Relaxed structures: R-3m PdCoO2(0001) on Pm-3m KZnF3(100)

12 cells of PdCoO2(0001) on 5 of KZnF3(100), with [1-210] along [011]; the film is strained by +1.3% and −2.5% in the plane and +0.5% along its normal. The learned potential PET-MAD placed the film on the substrate, for up to three pairs of terminations. DFT then relaxed up to 6 Å on each side of the interface, with the rest of the substrate held and the rest of the film rigid, and the same atoms of each slab alone.

The interface (24 Co, 75 F, 25 K, 48 O, 24 Pd and 25 Zn atoms), relaxed in r2SCAN+rVV10:
221
Lattice="4.0344 4.0344 0 -12.1032 8.0688 0 0 0 43.2" pbc="T T F"
F -2.022 2.016 6.515
F 2.012 2.016 6.515
F -6.057 6.05 6.515
F -2.022 6.05 6.515
F -6.057 10.085 6.515
K -4.037 4.032 6.684
K -0.003 4.032 6.684
K 4.032 4.032 6.684
K -8.072 8.067 6.684
K -4.037 8.067 6.684
Zn -2.021 2.017 8.508
Zn 2.014 2.017 8.508
Zn -6.055 6.051 8.508
Zn -2.021 6.051 8.508
Zn -6.055 10.085 8.508
F -0.003 2.014 8.552
F -2.021 4.034 8.552
F 2.014 4.034 8.552
F -8.072 6.049 8.552
F -4.037 6.049 8.552
F -0.003 6.049 8.552
F -10.089 8.069 8.552
F -6.055 8.069 8.552
F -2.021 8.069 8.552
F -8.072 10.083 8.552
F -2.018 2.016 10.538
F 2.016 2.016 10.538
F -6.053 6.05 10.538
F -2.018 6.05 10.538
F -6.053 10.085 10.538
K -4.036 4.03 10.574
K -0.002 4.03 10.574
K -8.07 8.065 10.574
K -4.036 8.065 10.574
K -8.07 12.099 10.574
Zn -2.017 2.017 12.554
F 0 2.017 12.554
Zn 2.017 2.017 12.554
F -6.052 4.034 12.554
F -2.017 4.034 12.554
F 2.017 4.034 12.554
F -8.069 6.052 12.554
Zn -6.052 6.052 12.554
F -4.034 6.052 12.554
Zn -2.017 6.052 12.554
F 0 6.052 12.554
F -10.086 8.069 12.554
F -6.052 8.069 12.554
F -8.069 10.086 12.554
Zn -6.052 10.086 12.554
K 0 0 14.571
F -2.017 2.017 14.571
F 2.017 2.017 14.571
K -4.034 4.034 14.571
K 0 4.034 14.571
F -6.052 6.052 14.571
F -2.017 6.052 14.571
K -8.069 8.069 14.571
K -4.034 8.069 14.571
F -6.052 10.086 14.571
Zn -2.017 2.017 16.588
F 0 2.017 16.588
Zn 2.017 2.017 16.588
F -6.052 4.034 16.588
F -2.017 4.034 16.588
F 2.017 4.034 16.588
F -8.069 6.052 16.588
Zn -6.052 6.052 16.588
F -4.034 6.052 16.588
Zn -2.017 6.052 16.588
F 0 6.052 16.588
F -10.086 8.069 16.588
F -6.052 8.069 16.588
F -8.069 10.086 16.588
Zn -6.052 10.086 16.588
K 0 0 18.605
F -2.017 2.017 18.605
F 2.017 2.017 18.605
K -4.034 4.034 18.605
K 0 4.034 18.605
F -6.052 6.052 18.605
F -2.017 6.052 18.605
K -8.069 8.069 18.605
K -4.034 8.069 18.605
F -6.052 10.086 18.605
F -6.04 8.053 20.51
Zn -2.041 2.024 20.618
F -0.017 2.005 20.648
Zn 2.006 2.008 20.641
F -2.013 4.045 20.616
F 1.976 4.037 20.578
F -6.027 4.05 20.618
F -8.05 6.05 20.604
Zn -6.032 6.065 20.615
F -4.007 6.063 20.605
Zn -2.005 6.061 20.629
F -0.014 6.065 20.576
F -8.079 10.087 20.623
Zn -6.048 10.071 20.634
F -10.104 8.062 20.661
K -4.022 4.084 22.529
K 3.844 4.065 22.55
K -8.016 8.025 22.529
K -3.951 8.078 22.549
F -2.178 2.062 22.635
K -0.035 4.008 22.612
F -5.963 9.752 22.604
F 2.048 2.196 22.681
F -5.938 6.097 22.655
F -1.985 6.099 22.683
F -10.226 7.92 23.873
F -0.207 1.84 24.493
F -7.868 6.377 24.616
F -2.331 8.11 24.643
Zn -10.166 9.771 24.61
Zn -5.942 10.128 24.609
Zn -2.131 2.118 24.69
F -1.699 4.16 24.651
F -3.986 5.67 24.651
Zn -5.922 6.11 24.699
Zn -1.999 6.14 24.742
F -0.028 6.669 24.695
F 1.395 4.23 24.77
F -5.357 8.079 24.759
F -7.818 9.353 24.765
Pd -0.771 2.142 26.868
Pd -3.8 2.807 26.868
Pd 1.131 4.224 26.875
Pd -1.653 4.679 26.855
Pd -4.265 5.589 26.857
Pd -7.297 6.316 26.859
Pd -9.834 7.001 26.876
Pd -2.383 7.748 26.85
Pd -5.147 8.226 26.884
Pd -7.761 9.035 26.881
Pd -10.294 9.673 26.933
Pd -8.349 11.647 26.88
O -1.002 2.215 28.904
O -3.701 2.891 28.863
O 1.014 4.234 28.874
O -1.684 4.91 28.869
O -4.38 5.586 28.862
O -7.073 6.265 28.882
O -2.362 7.599 28.863
O -5.057 8.284 28.873
O -7.747 8.957 28.888
O -9.753 6.944 28.982
O -10.429 9.606 29.006
O -8.398 11.649 28.951
Co -3.243 4.453 29.839
Co -5.934 5.122 29.841
Co -1.226 6.469 29.84
Co -3.914 7.14 29.84
Co 0.121 1.096 29.915
Co -2.571 1.765 29.85
Co 2.132 3.11 29.901
Co -0.555 3.783 29.854
Co -8.621 5.798 29.879
Co -6.602 7.812 29.853
Co -9.293 8.486 29.923
Co -7.271 10.508 29.898
O -2.114 3.326 30.822
O -4.799 3.992 30.816
O 2.577 4.682 30.846
O -0.097 5.343 30.822
O -2.783 6.008 30.816
O -5.468 6.676 30.82
O -8.135 7.34 30.848
O -3.442 8.683 30.824
O -6.138 9.355 30.844
O 0.567 2.669 30.855
O -10.851 8.021 30.873
O -8.832 10.056 30.862
Pd 0.577 2.653 32.84
Pd -2.113 3.326 32.84
Pd -4.802 3.998 32.84
Pd 2.594 4.671 32.84
Pd -0.095 5.343 32.84
Pd -2.785 6.015 32.84
Pd -5.475 6.688 32.84
Pd -8.164 7.36 32.84
Pd -10.854 8.033 32.84
Pd -3.457 8.705 32.84
Pd -6.147 9.377 32.84
Pd -8.837 10.05 32.84
O 0.573 2.661 34.803
O -2.116 3.333 34.803
O -4.806 4.006 34.803
O 2.59 4.678 34.803
O -0.099 5.351 34.803
O -2.789 6.023 34.803
O -5.478 6.695 34.803
O -8.168 7.368 34.803
O -10.858 8.04 34.803
O -3.461 8.713 34.803
O -6.151 9.385 34.803
O -8.84 10.057 34.803
Co -0.984 2.2 35.798
Co -3.673 2.872 35.798
Co 1.034 4.217 35.798
Co -1.656 4.889 35.798
Co -4.346 5.562 35.798
Co -7.035 6.234 35.798
Co -9.725 6.907 35.798
Co -2.328 7.579 35.798
Co -5.018 8.251 35.798
Co -7.708 8.924 35.798
Co -10.397 9.596 35.798
Co -8.38 11.613 35.798
O 0.146 1.07 36.672
O -2.544 1.743 36.672
O 2.163 3.087 36.672
O -0.526 3.76 36.672
O -3.216 4.432 36.672
O -5.906 5.105 36.672
O -8.595 5.777 36.672
O -1.199 6.45 36.672
O -3.888 7.122 36.672
O -6.578 7.794 36.672
O -9.268 8.467 36.672
O -7.25 10.484 36.672

The strained slab of R-3m PdCoO2(0001) alone (24 Co, 48 O and 24 Pd atoms), relaxed in r2SCAN+rVV10:
96
Lattice="4.0344 4.0344 0 -12.1032 8.0688 0 0 0 23.04" pbc="T T F"
Pd -0.981 2.211 6.599
Pd -3.67 2.883 6.599
Pd 1.036 4.228 6.599
Pd -1.653 4.9 6.599
Pd -4.343 5.573 6.599
Pd -7.032 6.245 6.599
Pd -9.722 6.918 6.599
Pd -2.325 7.59 6.599
Pd -5.015 8.262 6.599
Pd -7.705 8.935 6.599
Pd -10.394 9.607 6.599
Pd -8.377 11.624 6.599
O -1.004 2.225 8.654
O -3.694 2.898 8.654
O 1.013 4.243 8.654
O -1.676 4.915 8.654
O -4.366 5.588 8.654
O -7.056 6.26 8.654
O -9.745 6.932 8.654
O -2.349 7.604 8.654
O -5.038 8.277 8.654
O -7.728 8.949 8.654
O -10.418 9.622 8.654
O -8.4 11.639 8.654
Co 0.129 1.092 9.619
Co -2.561 1.765 9.619
Co 2.146 3.109 9.619
Co -0.544 3.782 9.619
Co -3.233 4.454 9.619
Co -5.923 5.127 9.619
Co -8.612 5.799 9.619
Co -1.216 6.471 9.619
Co -3.905 7.144 9.619
Co -6.595 7.816 9.619
Co -9.285 8.489 9.619
Co -7.268 10.506 9.619
O 0.59 2.649 10.59
O -2.1 3.321 10.59
O -4.789 3.994 10.59
O 2.607 4.666 10.59
O -0.083 5.338 10.59
O -2.772 6.01 10.59
O -5.462 6.683 10.59
O -8.151 7.355 10.59
O -10.841 8.028 10.59
O -3.445 8.7 10.59
O -6.134 9.373 10.59
O -8.824 10.045 10.59
Pd 0.587 2.651 12.592
Pd -2.103 3.324 12.592
Pd -4.792 3.996 12.592
Pd 2.604 4.668 12.592
Pd -0.085 5.341 12.592
Pd -2.775 6.013 12.592
Pd -5.465 6.686 12.592
Pd -8.154 7.358 12.592
Pd -10.844 8.03 12.592
Pd -3.447 8.703 12.592
Pd -6.137 9.375 12.592
Pd -8.827 10.048 12.592
O 0.583 2.659 14.554
O -2.106 3.331 14.554
O -4.796 4.004 14.554
O 2.6 4.676 14.554
O -0.089 5.348 14.554
O -2.779 6.021 14.554
O -5.468 6.693 14.554
O -8.158 7.366 14.554
O -10.847 8.038 14.554
O -3.451 8.71 14.554
O -6.141 9.383 14.554
O -8.83 10.055 14.554
Co -0.974 2.198 15.55
Co -3.663 2.87 15.55
Co 1.044 4.215 15.55
Co -1.646 4.887 15.55
Co -4.336 5.56 15.55
Co -7.025 6.232 15.55
Co -9.715 6.904 15.55
Co -2.318 7.577 15.55
Co -5.008 8.249 15.55
Co -7.698 8.922 15.55
Co -10.387 9.594 15.55
Co -8.37 11.611 15.55
O 0.156 1.068 16.424
O -2.534 1.741 16.424
O 2.173 3.085 16.424
O -0.516 3.758 16.424
O -3.206 4.43 16.424
O -5.896 5.103 16.424
O -8.585 5.775 16.424
O -1.189 6.447 16.424
O -3.878 7.12 16.424
O -6.568 7.792 16.424
O -9.258 8.465 16.424
O -7.24 10.482 16.424

The interface (24 Co, 75 F, 25 K, 48 O, 24 Pd and 25 Zn atoms), relaxed in r2SCAN+rVV10:
221
Lattice="4.0344 4.0344 0 -12.1032 8.0688 0 0 0 44.8" pbc="T T F"
F -0.007 2.02 7.216
F -2.027 4.033 7.214
F 2.008 4.033 7.214
F -8.075 6.055 7.216
F -4.041 6.055 7.216
F -0.007 6.055 7.216
F -10.095 8.067 7.214
F -6.061 8.067 7.214
F -2.027 8.067 7.214
F -8.075 10.089 7.216
Zn -2.025 2.018 7.282
Zn 2.01 2.018 7.282
Zn -6.059 6.052 7.282
Zn -2.025 6.052 7.282
Zn -6.059 10.087 7.282
K -4.04 4.034 9.201
K -0.005 4.034 9.201
K 4.029 4.034 9.201
K -8.074 8.068 9.201
K -4.039 8.068 9.201
F -2.021 2.017 9.269
F 2.013 2.017 9.269
F -6.055 6.051 9.269
F -2.021 6.051 9.269
F -6.055 10.085 9.269
Zn -2.021 2.019 11.283
F -0.004 2.017 11.279
Zn 2.013 2.019 11.283
F -2.022 4.036 11.28
F 2.013 4.036 11.28
F -8.073 6.051 11.279
Zn -6.055 6.053 11.283
F -4.038 6.051 11.279
Zn -2.021 6.053 11.283
F -0.004 6.051 11.279
F -10.091 8.071 11.28
F -6.056 8.071 11.28
F -2.022 8.071 11.28
F -8.073 10.085 11.279
Zn -6.055 10.088 11.283
K 0 0 13.294
F -2.017 2.017 13.294
F 2.017 2.017 13.294
K -4.034 4.034 13.294
K 0 4.034 13.294
F -6.052 6.052 13.294
F -2.017 6.052 13.294
K -8.069 8.069 13.294
K -4.034 8.069 13.294
F -6.052 10.086 13.294
Zn -2.017 2.017 15.311
F 0 2.017 15.311
Zn 2.017 2.017 15.311
F -6.052 4.034 15.311
F -2.017 4.034 15.311
F 2.017 4.034 15.311
F -8.069 6.052 15.311
Zn -6.052 6.052 15.311
F -4.034 6.052 15.311
Zn -2.017 6.052 15.311
F 0 6.052 15.311
F -10.086 8.069 15.311
F -6.052 8.069 15.311
F -8.069 10.086 15.311
Zn -6.052 10.086 15.311
K 0 0 17.328
F -2.017 2.017 17.328
F 2.017 2.017 17.328
K -4.034 4.034 17.328
K 0 4.034 17.328
F -6.052 6.052 17.328
F -2.017 6.052 17.328
K -8.069 8.069 17.328
K -4.034 8.069 17.328
F -6.052 10.086 17.328
Zn -2.017 2.017 19.345
F 0 2.017 19.345
Zn 2.017 2.017 19.345
F -6.052 4.034 19.345
F -2.017 4.034 19.345
F 2.017 4.034 19.345
F -8.069 6.052 19.345
Zn -6.052 6.052 19.345
F -4.034 6.052 19.345
Zn -2.017 6.052 19.345
F 0 6.052 19.345
F -10.086 8.069 19.345
F -6.052 8.069 19.345
F -8.069 10.086 19.345
Zn -6.052 10.086 19.345
K 0.004 0.004 21.331
K -4.039 4.029 21.313
K 0.007 4.036 21.331
F -6.082 6.018 21.347
F -2.001 6.08 21.35
K -8.071 8.061 21.313
K -4.034 8.066 21.307
F -6.02 10.098 21.349
F -2.004 1.986 21.371
F 1.989 2.029 21.371
F -2.009 4.041 23.241
F -4.051 6.042 23.24
F -6.056 8.046 23.241
F -8.056 10.088 23.241
F -0.018 6.058 23.343
F -10.074 8.044 23.34
Zn -2.021 2.038 23.407
F 0.02 2.01 23.396
F 2.016 4.05 23.398
F -8.062 6.032 23.357
Zn -6.05 6.046 23.381
Zn -2.04 6.048 23.379
F -2.031 8.068 23.358
Zn -10.061 10.077 23.405
Zn -6.049 10.056 23.378
K -4.052 4.063 25.113
K -0.036 4.059 25.133
K -8.035 8.044 25.113
K -4.062 8.034 25.11
K -8.038 12.06 25.135
F -2.074 2.252 25.405
F -2.216 5.975 25.383
F -5.934 6.153 25.422
F -6.116 9.878 25.38
F -9.852 10.018 25.397
Pd -5.674 6.395 27.749
Pd 0.389 2.353 27.823
Pd -2.256 2.967 27.776
Pd -4.962 3.729 27.84
Pd 2.387 4.385 27.824
Pd -0.257 5.085 27.845
Pd -2.861 5.771 27.764
Pd -8.332 7.097 27.84
Pd -11.011 7.771 27.847
Pd -6.299 9.207 27.767
Pd -9.098 9.814 27.78
Pd -3.604 8.454 27.852
O -2.296 3.075 29.833
O -2.969 5.764 29.819
O -5.659 6.439 29.802
O -6.334 9.127 29.823
O -9.023 9.799 29.839
O 0.388 2.403 29.898
O -4.984 3.744 29.892
O 2.411 4.416 29.9
O -0.274 5.086 29.904
O -8.352 7.11 29.893
O -11.045 7.787 29.904
O -3.64 8.454 29.896
Co -1.168 1.943 30.842
Co -3.853 2.615 30.841
Co -1.84 4.633 30.823
Co -4.527 5.306 30.812
Co -7.213 5.977 30.832
Co -9.906 6.645 30.838
Co -2.51 7.319 30.836
Co -5.2 7.993 30.814
Co -7.887 8.664 30.822
Co -10.578 9.338 30.845
Co -8.561 11.353 30.845
Co 0.852 3.957 30.858
O -0.033 0.81 31.815
O 1.99 2.82 31.814
O -0.717 3.503 31.81
O -3.397 4.182 31.797
O -6.075 4.845 31.802
O 1.314 5.52 31.813
O -1.378 6.183 31.806
O -4.074 6.859 31.794
O -6.752 7.537 31.794
O -9.437 8.202 31.807
O -4.736 9.541 31.803
O -7.426 10.213 31.803
Pd -0.034 0.812 33.806
Pd 1.983 2.829 33.806
Pd -0.707 3.502 33.806
Pd -3.396 4.174 33.806
Pd -6.086 4.846 33.806
Pd 1.31 5.519 33.806
Pd -1.379 6.191 33.806
Pd -4.069 6.864 33.806
Pd -6.758 7.536 33.806
Pd -9.448 8.208 33.806
Pd -4.741 9.553 33.806
Pd -7.431 10.226 33.806
O -0.038 0.819 35.769
O 1.979 2.837 35.769
O -0.71 3.509 35.769
O -3.4 4.181 35.769
O -6.09 4.854 35.769
O 1.307 5.526 35.769
O -1.383 6.199 35.769
O -4.072 6.871 35.769
O -6.762 7.543 35.769
O -9.452 8.216 35.769
O -4.745 9.561 35.769
O -7.435 10.233 35.769
Co 0.422 2.375 36.764
Co -2.267 3.048 36.764
Co -4.957 3.72 36.764
Co 2.439 4.393 36.764
Co -0.25 5.065 36.764
Co -2.94 5.737 36.764
Co -5.629 6.41 36.764
Co -8.319 7.082 36.764
Co -11.009 7.755 36.764
Co -3.612 8.427 36.764
Co -6.302 9.099 36.764
Co -8.991 9.772 36.764
O -1.138 1.918 37.638
O -3.827 2.591 37.638
O 0.879 3.936 37.638
O -1.81 4.608 37.638
O -4.5 5.28 37.638
O -7.189 5.953 37.638
O -9.879 6.625 37.638
O -2.483 7.298 37.638
O -5.172 7.97 37.638
O -7.862 8.642 37.638
O -10.551 9.315 37.638
O -8.534 11.332 37.638

The interface (24 Co, 75 F, 25 K, 48 O, 24 Pd and 25 Zn atoms), relaxed in r2SCAN+rVV10:
221
Lattice="4.0344 4.0344 0 -12.1032 8.0688 0 0 0 44.8" pbc="T T F"
F -0.007 2.02 7.034
F -2.027 4.033 7.032
F 2.008 4.033 7.032
F -8.075 6.055 7.034
F -4.041 6.055 7.034
F -0.007 6.055 7.034
F -10.095 8.067 7.032
F -6.061 8.067 7.032
F -2.027 8.067 7.032
F -8.075 10.089 7.034
Zn -2.025 2.018 7.1
Zn 2.01 2.018 7.1
Zn -6.059 6.052 7.1
Zn -2.025 6.052 7.1
Zn -6.059 10.087 7.1
K -4.04 4.034 9.019
K -0.005 4.034 9.019
K 4.029 4.034 9.019
K -8.074 8.068 9.019
K -4.039 8.068 9.019
F -2.021 2.017 9.087
F 2.013 2.017 9.087
F -6.055 6.051 9.087
F -2.021 6.051 9.087
F -6.055 10.085 9.087
Zn -2.021 2.019 11.101
F -0.004 2.017 11.097
Zn 2.013 2.019 11.101
F -2.022 4.036 11.098
F 2.013 4.036 11.098
F -8.073 6.051 11.097
Zn -6.055 6.053 11.101
F -4.038 6.051 11.097
Zn -2.021 6.053 11.101
F -0.004 6.051 11.097
F -10.091 8.071 11.098
F -6.056 8.071 11.098
F -2.022 8.071 11.098
F -8.073 10.085 11.097
Zn -6.055 10.088 11.101
K 0 0 13.112
F -2.017 2.017 13.112
F 2.017 2.017 13.112
K -4.034 4.034 13.112
K 0 4.034 13.112
F -6.052 6.052 13.112
F -2.017 6.052 13.112
K -8.069 8.069 13.112
K -4.034 8.069 13.112
F -6.052 10.086 13.112
Zn -2.017 2.017 15.129
F 0 2.017 15.129
Zn 2.017 2.017 15.129
F -6.052 4.034 15.129
F -2.017 4.034 15.129
F 2.017 4.034 15.129
F -8.069 6.052 15.129
Zn -6.052 6.052 15.129
F -4.034 6.052 15.129
Zn -2.017 6.052 15.129
F 0 6.052 15.129
F -10.086 8.069 15.129
F -6.052 8.069 15.129
F -8.069 10.086 15.129
Zn -6.052 10.086 15.129
K 0 0 17.146
F -2.017 2.017 17.146
F 2.017 2.017 17.146
K -4.034 4.034 17.146
K 0 4.034 17.146
F -6.052 6.052 17.146
F -2.017 6.052 17.146
K -8.069 8.069 17.146
K -4.034 8.069 17.146
F -6.052 10.086 17.146
Zn -2.017 2.017 19.163
F 0 2.017 19.163
Zn 2.017 2.017 19.163
F -6.052 4.034 19.163
F -2.017 4.034 19.163
F 2.017 4.034 19.163
F -8.069 6.052 19.163
Zn -6.052 6.052 19.163
F -4.034 6.052 19.163
Zn -2.017 6.052 19.163
F 0 6.052 19.163
F -10.086 8.069 19.163
F -6.052 8.069 19.163
F -8.069 10.086 19.163
Zn -6.052 10.086 19.163
K 0.001 -0.001 21.192
F -2.015 2.016 21.172
F 2.019 2.017 21.172
K -4.034 4.034 21.195
K 0.001 4.034 21.2
F -6.051 6.052 21.171
F -2.017 6.053 21.17
K -8.065 8.066 21.202
K -4.034 8.07 21.197
F -6.049 10.084 21.173
F 0.003 2.017 23.133
F -6.049 4.035 23.131
F -2.018 4.037 23.13
F 2.02 4.032 23.134
F -8.065 6.049 23.135
F -4.033 6.053 23.13
F -0.001 6.052 23.13
F -10.084 8.067 23.131
F -6.049 8.066 23.135
F -8.066 10.085 23.131
Zn -2.019 2.02 23.212
Zn -6.051 6.053 23.208
Zn -2.016 6.052 23.204
Zn -10.082 10.084 23.205
Zn -6.045 10.08 23.213
F -2.021 2.023 25.143
F -6.045 6.046 25.144
F -2.019 6.055 25.139
K -12.092 8.062 25.131
F -10.08 10.081 25.139
F -6.043 10.079 25.146
K -0.008 4.043 25.241
K -4.056 4.06 25.194
K -4.013 8.05 25.225
K -8.052 8.053 25.266
O -0.106 0.085 27.861
O 1.911 2.102 27.902
O -0.77 2.78 27.865
O -3.469 3.447 27.855
O -6.16 4.116 27.852
O 1.233 4.783 27.864
O -1.445 5.457 27.886
O -4.137 6.138 27.852
O -6.835 6.814 27.869
O -9.517 7.487 27.86
O -4.81 8.823 27.861
O -7.508 9.495 27.86
Co 0.35 1.644 28.779
Co -2.337 2.316 28.767
Co 2.368 3.663 28.779
Co -0.319 4.332 28.785
Co -3.011 5.007 28.771
Co -5.701 5.679 28.761
Co -8.391 6.351 28.771
Co -0.994 7.024 28.771
Co -3.681 7.694 28.775
Co -6.372 8.369 28.772
Co -9.061 9.039 28.778
Co -7.043 11.055 28.772
O -1.205 1.184 29.764
O 0.813 3.2 29.771
O -1.882 3.867 29.763
O -4.569 4.547 29.757
O -7.254 5.216 29.758
O 0.146 5.895 29.763
O -2.549 6.561 29.762
O -5.238 7.232 29.758
O -7.928 7.906 29.764
O -10.62 8.572 29.765
O -5.909 9.922 29.761
O -8.594 10.598 29.765
Pd -1.211 1.187 31.742
Pd 0.808 3.203 31.744
Pd -1.885 3.875 31.74
Pd -4.574 4.55 31.738
Pd -7.261 5.221 31.737
Pd 0.136 5.895 31.74
Pd -2.554 6.565 31.739
Pd -5.245 7.237 31.737
Pd -7.934 7.91 31.741
Pd -10.624 8.581 31.741
Pd -5.916 9.927 31.739
Pd -8.604 10.601 31.741
O -1.214 1.189 33.742
O 0.803 3.206 33.742
O -1.887 3.879 33.742
O -4.577 4.551 33.742
O -7.266 5.223 33.742
O 0.13 5.896 33.742
O -2.559 6.568 33.742
O -5.249 7.241 33.742
O -7.938 7.913 33.742
O -10.628 8.585 33.742
O -5.921 9.93 33.742
O -8.611 10.603 33.742
Co -0.081 0.054 34.707
Co 1.936 2.072 34.707
Co -0.754 2.744 34.707
Co -3.443 3.416 34.707
Co -6.133 4.089 34.707
Co 1.264 4.761 34.707
Co -1.426 5.434 34.707
Co -4.116 6.106 34.707
Co -6.805 6.778 34.707
Co -9.495 7.451 34.707
Co -4.788 8.796 34.707
Co -7.478 9.468 34.707
O 0.38 1.611 35.653
O -2.31 2.283 35.653
O 2.397 3.628 35.653
O -0.293 4.301 35.653
O -2.982 4.973 35.653
O -5.672 5.645 35.653
O -8.361 6.318 35.653
O -0.965 6.99 35.653
O -3.655 7.662 35.653
O -6.344 8.335 35.653
O -9.034 9.007 35.653
O -7.017 11.024 35.653
Pd 0.385 1.627 37.723
Pd -2.304 2.3 37.723
Pd 2.402 3.644 37.723
Pd -0.287 4.317 37.723
Pd -2.977 4.989 37.723
Pd -5.666 5.662 37.723
Pd -8.356 6.334 37.723
Pd -0.959 7.006 37.723
Pd -3.649 7.679 37.723
Pd -6.339 8.351 37.723
Pd -9.028 9.024 37.723
Pd -7.011 11.041 37.723

The strained slab of R-3m PdCoO2(0001) alone (24 Co, 48 O and 24 Pd atoms), relaxed in r2SCAN+rVV10:
96
Lattice="4.0344 4.0344 0 -12.1032 8.0688 0 0 0 23.04" pbc="T T F"
O -0.105 0.082 6.585
O 1.913 2.099 6.584
O -0.777 2.772 6.585
O -3.466 3.444 6.584
O -6.156 4.117 6.585
O 1.241 4.789 6.584
O -1.449 5.461 6.585
O -4.138 6.133 6.584
O -6.829 6.806 6.585
O -9.518 7.478 6.584
O -4.811 8.823 6.584
O -7.501 9.496 6.585
Co 0.353 1.642 7.473
Co -2.337 2.314 7.473
Co 2.37 3.659 7.473
Co -0.32 4.332 7.473
Co -3.01 5.004 7.473
Co -5.699 5.677 7.473
Co -8.389 6.349 7.474
Co -0.992 7.021 7.473
Co -3.682 7.693 7.473
Co -6.371 8.366 7.473
Co -9.061 9.038 7.473
Co -7.044 11.056 7.473
O -1.202 1.18 8.467
O 0.814 3.198 8.467
O -1.875 3.87 8.467
O -4.565 4.542 8.467
O -7.254 5.214 8.467
O 0.142 5.887 8.467
O -2.547 6.559 8.467
O -5.237 7.232 8.467
O -7.926 7.904 8.467
O -10.616 8.577 8.467
O -5.91 9.921 8.467
O -8.599 10.594 8.467
Pd -1.21 1.184 10.444
Pd 0.808 3.202 10.444
Pd -1.882 3.874 10.444
Pd -4.572 4.546 10.444
Pd -7.261 5.219 10.444
Pd 0.135 5.891 10.444
Pd -2.554 6.564 10.444
Pd -5.244 7.236 10.444
Pd -7.934 7.908 10.444
Pd -10.623 8.581 10.444
Pd -5.916 9.926 10.444
Pd -8.606 10.598 10.444
O -1.215 1.186 12.446
O 0.803 3.203 12.446
O -1.887 3.876 12.446
O -4.577 4.548 12.446
O -7.266 5.22 12.446
O 0.13 5.893 12.446
O -2.559 6.565 12.446
O -5.249 7.238 12.446
O -7.939 7.91 12.446
O -10.628 8.582 12.446
O -5.921 9.927 12.446
O -8.611 10.6 12.446
Co 1.936 2.068 13.41
Co -0.754 2.741 13.41
Co -3.443 3.413 13.41
Co 3.953 4.086 13.41
Co 1.263 4.758 13.41
Co -1.426 5.431 13.41
Co -4.116 6.103 13.41
Co -6.805 6.775 13.41
Co -9.495 7.448 13.41
Co -2.099 8.12 13.41
Co -4.788 8.793 13.41
Co -7.478 9.465 13.41
O 0.38 1.608 14.357
O -2.31 2.28 14.357
O 2.397 3.625 14.357
O -0.293 4.298 14.357
O -2.982 4.97 14.357
O -5.672 5.642 14.357
O -8.362 6.315 14.357
O -0.965 6.987 14.357
O -3.655 7.66 14.357
O -6.344 8.332 14.357
O -9.034 9.004 14.357
O -7.017 11.021 14.357
Pd 0.385 1.624 16.426
Pd -2.304 2.297 16.426
Pd 2.402 3.642 16.426
Pd -0.287 4.314 16.426
Pd -2.977 4.986 16.426
Pd -5.666 5.659 16.426
Pd -8.356 6.331 16.426
Pd -0.96 7.003 16.426
Pd -3.649 7.676 16.426
Pd -6.339 8.348 16.426
Pd -9.028 9.021 16.426
Pd -7.011 11.038 16.426
